Relaxed structures from a DFT study of Ru(cyclo[CH2CHCHCHCHCH])(CO)3 adsorbed on Ru(0001)

They can include metastable forms and reference structures, such as a clean host or a free molecule. Learned potentials proposed many of the starting structures, and made any amorphous part.

A slab (C9H7O3Ru101), relaxed in rev-vdW-DF2 with the first 50 atoms held:
120
Lattice="13.5531 0 0 -6.7765 11.7373 0 0 0 25" pbc="T T F"
Ru 0 1.565 6
Ru 2.711 1.565 6
Ru 5.421 1.565 6
Ru 8.132 1.565 6
Ru 10.842 1.565 6
Ru -1.355 3.912 6
Ru 1.355 3.912 6
Ru 4.066 3.912 6
Ru 6.777 3.912 6
Ru 9.487 3.912 6
Ru -2.711 6.26 6
Ru 0 6.26 6
Ru 2.711 6.26 6
Ru 5.421 6.26 6
Ru 8.132 6.26 6
Ru -4.066 8.607 6
Ru -1.355 8.607 6
Ru 1.355 8.607 6
Ru 4.066 8.607 6
Ru 6.776 8.607 6
Ru -5.421 10.955 6
Ru -2.711 10.955 6
Ru 0 10.955 6
Ru 2.711 10.955 6
Ru 5.421 10.955 6
Ru 1.355 0.782 8.138
Ru 4.066 0.782 8.138
Ru 6.777 0.782 8.138
Ru 9.487 0.782 8.138
Ru 12.198 0.782 8.138
Ru 0 3.13 8.138
Ru 2.711 3.13 8.138
Ru 5.421 3.13 8.138
Ru 8.132 3.13 8.138
Ru 10.843 3.13 8.138
Ru -1.355 5.477 8.138
Ru 1.355 5.477 8.138
Ru 4.066 5.477 8.138
Ru 6.777 5.477 8.138
Ru 9.487 5.477 8.138
Ru -2.711 7.825 8.138
Ru 0 7.825 8.138
Ru 2.711 7.825 8.138
Ru 5.421 7.825 8.138
Ru 8.132 7.825 8.138
Ru -4.066 10.172 8.138
Ru -1.355 10.172 8.138
Ru 1.355 10.172 8.138
Ru 4.066 10.172 8.138
Ru 6.777 10.172 8.138
Ru 8.134 6.245 10.25
Ru -4.073 8.616 10.233
Ru -2.694 10.956 10.242
Ru -0.009 1.575 10.273
Ru 2.711 1.573 10.275
Ru 5.428 1.57 10.267
Ru 8.135 1.567 10.275
Ru 10.846 1.561 10.274
Ru -1.356 3.916 10.283
Ru 1.357 3.92 10.27
Ru 4.065 3.915 10.28
Ru 6.775 3.906 10.275
Ru 9.491 3.905 10.277
Ru -2.721 6.286 10.288
Ru 0.002 6.256 10.279
Ru 2.708 6.259 10.264
Ru 5.416 6.26 10.274
Ru -1.373 8.603 10.27
Ru 1.361 8.605 10.277
Ru 4.057 8.61 10.279
Ru 6.781 8.613 10.278
Ru -5.432 10.947 10.272
Ru -0.006 10.948 10.275
Ru 5.434 10.947 10.28
Ru 2.716 10.957 10.28
Ru 1.35 0.839 12.344
Ru 4.104 0.807 12.313
Ru 6.791 0.798 12.33
Ru 9.494 0.78 12.339
Ru 12.175 0.788 12.333
Ru 5.419 3.124 12.34
Ru 8.135 3.124 12.34
Ru 10.844 3.123 12.341
Ru -0.008 3.16 12.333
Ru 2.73 3.15 12.331
Ru -1.366 5.435 12.33
Ru 6.777 5.419 12.32
Ru 9.489 5.444 12.331
Ru 1.36 5.472 12.344
Ru 4.05 5.454 12.331
Ru 2.69 7.822 12.33
Ru -4.032 10.213 12.331
Ru 1.405 10.201 12.324
Ru 4.06 10.184 12.338
Ru 8.117 7.731 12.373
Ru 0.036 7.814 12.359
Ru 5.374 7.81 12.354
Ru -1.348 10.186 12.407
Ru -2.752 7.821 12.47
Ru 6.809 10.175 12.487
C 6.934 8.079 14.028
C -5.208 11.027 13.964
C -1.146 8.584 14.242
H -0.107 8.084 14.274
O 1.526 0.445 14.453
O 5.867 7.622 14.472
C -2.232 7.697 14.617
Ru -5.069 9.195 14.633
C -1.152 9.992 14.571
H -1.955 6.647 14.77
H -0.153 10.408 14.758
H -2.644 11.472 15.169
C -3.241 8.195 15.545
C -2.2 10.533 15.542
C -3.265 9.544 15.967
H -3.743 7.437 16.153
C 7.517 9.461 16.229
H -1.664 10.829 16.466
H -3.671 9.743 16.961
O 6.883 9.697 17.167

A slab (C9H7O3Ru101), relaxed in rev-vdW-DF2 with the first 50 atoms held:
120
Lattice="13.5531 0 0 -6.7765 11.7373 0 0 0 25" pbc="T T F"
Ru 0 1.565 6
Ru 2.711 1.565 6
Ru 5.421 1.565 6
Ru 8.132 1.565 6
Ru 10.842 1.565 6
Ru -1.355 3.912 6
Ru 1.355 3.912 6
Ru 4.066 3.912 6
Ru 6.777 3.912 6
Ru 9.487 3.912 6
Ru -2.711 6.26 6
Ru 0 6.26 6
Ru 2.711 6.26 6
Ru 5.421 6.26 6
Ru 8.132 6.26 6
Ru -4.066 8.607 6
Ru -1.355 8.607 6
Ru 1.355 8.607 6
Ru 4.066 8.607 6
Ru 6.776 8.607 6
Ru -5.421 10.955 6
Ru -2.711 10.955 6
Ru 0 10.955 6
Ru 2.711 10.955 6
Ru 5.421 10.955 6
Ru 1.355 0.782 8.138
Ru 4.066 0.782 8.138
Ru 6.777 0.782 8.138
Ru 9.487 0.782 8.138
Ru 12.198 0.782 8.138
Ru 0 3.13 8.138
Ru 2.711 3.13 8.138
Ru 5.421 3.13 8.138
Ru 8.132 3.13 8.138
Ru 10.843 3.13 8.138
Ru -1.355 5.477 8.138
Ru 1.355 5.477 8.138
Ru 4.066 5.477 8.138
Ru 6.777 5.477 8.138
Ru 9.487 5.477 8.138
Ru -2.711 7.825 8.138
Ru 0 7.825 8.138
Ru 2.711 7.825 8.138
Ru 5.421 7.825 8.138
Ru 8.132 7.825 8.138
Ru -4.066 10.172 8.138
Ru -1.355 10.172 8.138
Ru 1.355 10.172 8.138
Ru 4.066 10.172 8.138
Ru 6.777 10.172 8.138
Ru -0.005 1.566 10.279
Ru 2.715 1.565 10.286
Ru 5.422 1.57 10.278
Ru 8.13 1.563 10.268
Ru 10.834 1.563 10.277
Ru -1.356 3.916 10.263
Ru 1.357 3.898 10.258
Ru 4.069 3.905 10.281
Ru 6.775 3.91 10.277
Ru 9.487 3.917 10.277
Ru -2.713 6.256 10.276
Ru -0.016 6.258 10.252
Ru 2.72 6.271 10.261
Ru 5.424 6.258 10.273
Ru 8.137 6.259 10.273
Ru -4.078 8.616 10.273
Ru -1.365 8.616 10.254
Ru 1.354 8.61 10.265
Ru 4.061 8.61 10.274
Ru 6.774 8.604 10.282
Ru -5.424 10.959 10.286
Ru -2.712 10.954 10.282
Ru 0.002 10.952 10.28
Ru 2.709 10.956 10.263
Ru 5.429 10.96 10.281
Ru 1.351 0.763 12.338
Ru 4.08 0.766 12.338
Ru 6.765 0.798 12.335
Ru 9.489 0.826 12.328
Ru 12.201 0.795 12.337
Ru -0.043 3.115 12.336
Ru 5.444 3.129 12.345
Ru 8.129 3.131 12.341
Ru 10.837 3.123 12.339
Ru 9.464 5.448 12.337
Ru 1.421 5.468 12.331
Ru 4.122 5.474 12.319
Ru 6.782 5.479 12.341
Ru -0.002 7.803 12.343
Ru 5.463 7.808 12.331
Ru 8.108 7.828 12.333
Ru -4.077 10.191 12.338
Ru -1.364 10.204 12.333
Ru 6.776 10.174 12.34
Ru 2.72 3.098 12.378
Ru -1.366 5.478 12.432
Ru 2.724 7.806 12.412
Ru -2.744 7.852 12.364
Ru 1.33 10.165 12.387
Ru 4.086 10.191 12.355
C -1.427 6.939 14.024
C 1.527 4.6 14.152
C 2.764 9.423 14.28
H 3.708 10.061 14.319
O -2.416 7.529 14.5
C 1.523 10.113 14.55
O 2.141 3.638 14.581
Ru 0.361 6.245 14.583
C 2.973 8.037 14.63
H 4.017 7.742 14.79
H 1.655 11.176 14.789
H -0.54 9.505 14.965
C 0.466 9.437 15.424
C 2.016 7.39 15.536
C 0.781 8.018 15.865
C -0.216 5.362 16.143
H 2.456 6.678 16.239
H 0.38 10.04 16.349
H 0.361 7.783 16.845
O -0.613 4.798 17.072

A slab (C9H7O3Ru101), relaxed in rev-vdW-DF2 with the first 50 atoms held:
120
Lattice="13.5531 0 0 -6.7765 11.7373 0 0 0 25" pbc="T T F"
Ru 0 1.565 6
Ru 2.711 1.565 6
Ru 5.421 1.565 6
Ru 8.132 1.565 6
Ru 10.842 1.565 6
Ru -1.355 3.912 6
Ru 1.355 3.912 6
Ru 4.066 3.912 6
Ru 6.777 3.912 6
Ru 9.487 3.912 6
Ru -2.711 6.26 6
Ru 0 6.26 6
Ru 2.711 6.26 6
Ru 5.421 6.26 6
Ru 8.132 6.26 6
Ru -4.066 8.607 6
Ru -1.355 8.607 6
Ru 1.355 8.607 6
Ru 4.066 8.607 6
Ru 6.776 8.607 6
Ru -5.421 10.955 6
Ru -2.711 10.955 6
Ru 0 10.955 6
Ru 2.711 10.955 6
Ru 5.421 10.955 6
Ru 1.355 0.782 8.138
Ru 4.066 0.782 8.138
Ru 6.777 0.782 8.138
Ru 9.487 0.782 8.138
Ru 12.198 0.782 8.138
Ru 0 3.13 8.138
Ru 2.711 3.13 8.138
Ru 5.421 3.13 8.138
Ru 8.132 3.13 8.138
Ru 10.843 3.13 8.138
Ru -1.355 5.477 8.138
Ru 1.355 5.477 8.138
Ru 4.066 5.477 8.138
Ru 6.777 5.477 8.138
Ru 9.487 5.477 8.138
Ru -2.711 7.825 8.138
Ru 0 7.825 8.138
Ru 2.711 7.825 8.138
Ru 5.421 7.825 8.138
Ru 8.132 7.825 8.138
Ru -4.066 10.172 8.138
Ru -1.355 10.172 8.138
Ru 1.355 10.172 8.138
Ru 4.066 10.172 8.138
Ru 6.777 10.172 8.138
Ru -1.355 3.907 10.236
Ru 1.366 3.916 10.248
Ru 6.768 3.912 10.249
Ru 0 1.565 10.269
Ru 2.711 1.562 10.276
Ru 5.421 1.569 10.268
Ru 8.134 1.573 10.278
Ru 10.847 1.571 10.284
Ru 4.067 3.909 10.272
Ru 9.485 3.906 10.28
Ru -2.722 6.272 10.251
Ru 0.006 6.268 10.268
Ru 2.703 6.255 10.279
Ru 5.419 6.261 10.279
Ru 8.121 6.258 10.274
Ru -4.064 8.61 10.277
Ru -1.351 8.608 10.276
Ru 1.351 8.605 10.268
Ru 4.079 8.618 10.275
Ru 6.779 8.607 10.281
Ru -0.007 10.949 10.265
Ru -5.423 10.954 10.273
Ru -2.711 10.955 10.279
Ru 2.709 10.952 10.264
Ru 5.415 10.951 10.284
Ru 1.389 0.767 12.33
Ru 4.076 0.783 12.341
Ru 6.753 0.765 12.331
Ru 2.731 3.1 12.33
Ru 5.417 3.125 12.335
Ru -1.4 5.518 12.305
Ru 4.11 5.458 12.327
Ru 6.775 5.475 12.338
Ru 9.469 5.517 12.34
Ru -2.727 7.822 12.33
Ru 5.433 7.818 12.337
Ru 8.141 7.82 12.339
Ru -4.067 10.17 12.34
Ru -1.367 10.19 12.337
Ru 1.354 10.213 12.321
Ru 4.058 10.167 12.332
Ru 6.785 10.158 12.338
Ru 9.455 0.749 12.372
Ru 12.227 0.739 12.383
Ru 0.027 3.114 12.374
Ru 8.112 3.125 12.392
Ru 1.373 5.444 12.414
Ru -0.016 7.836 12.416
Ru 2.737 7.848 12.352
Ru 10.812 3.142 12.495
C 9.438 2.404 13.87
C -1.082 2.486 14.006
C 1.518 7.17 14.248
H 2.502 7.768 14.276
Ru -1.181 4.455 14.473
O 12.384 1.398 14.586
C 1.672 5.769 14.58
C 0.334 7.923 14.588
H 2.701 5.429 14.748
H 0.523 8.993 14.745
O 9.333 2.181 15.034
C -2.826 4.899 15.274
H -1.676 7.564 15.345
C 0.68 5.152 15.467
C -0.63 7.351 15.622
O 9.751 5.187 15.827
H 1.014 4.259 16.006
C -0.434 5.881 15.958
H -0.463 7.914 16.563
H -0.834 5.583 16.932

A slab (C9H7O3Ru101), relaxed in rev-vdW-DF2 with the first 50 atoms held:
120
Lattice="13.5531 0 0 -6.7765 11.7373 0 0 0 25" pbc="T T F"
Ru 0 1.565 6
Ru 2.711 1.565 6
Ru 5.421 1.565 6
Ru 8.132 1.565 6
Ru 10.842 1.565 6
Ru -1.355 3.912 6
Ru 1.355 3.912 6
Ru 4.066 3.912 6
Ru 6.777 3.912 6
Ru 9.487 3.912 6
Ru -2.711 6.26 6
Ru 0 6.26 6
Ru 2.711 6.26 6
Ru 5.421 6.26 6
Ru 8.132 6.26 6
Ru -4.066 8.607 6
Ru -1.355 8.607 6
Ru 1.355 8.607 6
Ru 4.066 8.607 6
Ru 6.776 8.607 6
Ru -5.421 10.955 6
Ru -2.711 10.955 6
Ru 0 10.955 6
Ru 2.711 10.955 6
Ru 5.421 10.955 6
Ru 1.355 0.782 8.138
Ru 4.066 0.782 8.138
Ru 6.777 0.782 8.138
Ru 9.487 0.782 8.138
Ru 12.198 0.782 8.138
Ru 0 3.13 8.138
Ru 2.711 3.13 8.138
Ru 5.421 3.13 8.138
Ru 8.132 3.13 8.138
Ru 10.843 3.13 8.138
Ru -1.355 5.477 8.138
Ru 1.355 5.477 8.138
Ru 4.066 5.477 8.138
Ru 6.777 5.477 8.138
Ru 9.487 5.477 8.138
Ru -2.711 7.825 8.138
Ru 0 7.825 8.138
Ru 2.711 7.825 8.138
Ru 5.421 7.825 8.138
Ru 8.132 7.825 8.138
Ru -4.066 10.172 8.138
Ru -1.355 10.172 8.138
Ru 1.355 10.172 8.138
Ru 4.066 10.172 8.138
Ru 6.777 10.172 8.138
Ru 10.843 1.558 10.24
Ru -1.337 3.917 10.246
Ru 2.714 10.944 10.248
Ru -0.033 1.555 10.282
Ru 2.715 1.565 10.28
Ru 5.409 1.565 10.28
Ru 8.143 1.571 10.28
Ru 1.362 3.91 10.273
Ru 4.069 3.918 10.278
Ru 6.795 3.902 10.293
Ru 9.484 3.91 10.276
Ru -2.717 6.268 10.27
Ru 0.008 6.272 10.271
Ru 2.714 6.26 10.268
Ru 5.425 6.257 10.28
Ru 8.129 6.266 10.287
Ru -4.068 8.613 10.271
Ru -1.356 8.609 10.279
Ru 1.353 8.603 10.27
Ru 4.072 8.604 10.276
Ru 6.782 8.607 10.285
Ru -5.426 10.959 10.281
Ru -2.718 10.953 10.265
Ru -0.01 10.951 10.271
Ru 5.415 10.971 10.264
Ru 6.717 0.75 12.348
Ru 4.039 0.777 12.33
Ru 5.394 3.148 12.336
Ru 0.021 3.179 12.329
Ru 2.738 3.151 12.336
Ru 10.915 3.22 12.344
Ru -1.3 5.51 12.31
Ru 1.367 5.476 12.332
Ru 4.07 5.48 12.341
Ru 6.768 5.478 12.342
Ru 0.005 7.834 12.337
Ru 2.719 7.827 12.333
Ru 5.421 7.802 12.339
Ru 8.129 7.846 12.336
Ru -2.704 7.851 12.332
Ru 1.357 10.123 12.316
Ru 4.033 10.137 12.327
Ru -4.051 10.162 12.339
Ru -1.377 10.152 12.332
Ru 9.492 0.713 12.36
Ru 1.371 0.823 12.366
Ru 9.48 5.519 12.375
Ru 6.754 10.149 12.358
Ru 8.146 3.111 12.485
Ru 12.21 0.807 12.573
C 8.187 1.437 13.844
C 10.256 3.998 14.1
H 1.078 0.782 14.314
C -0.053 0.969 14.324
H 6.578 10.479 14.337
C 5.985 11.452 14.355
O 7.228 0.895 14.451
O 10.042 5.129 14.539
Ru 10.072 2.094 14.629
H -0.221 3.07 14.919
H 4.227 10.405 15.116
C 4.748 11.368 15.085
C -0.375 2.057 15.345
C 11.128 0.659 15.973
C 11.796 1.937 15.959
C 8.999 2.608 16.086
H 0.368 1.983 16.169
H 10.432 0.394 16.771
H 11.669 2.558 16.851
O 8.319 2.98 16.941
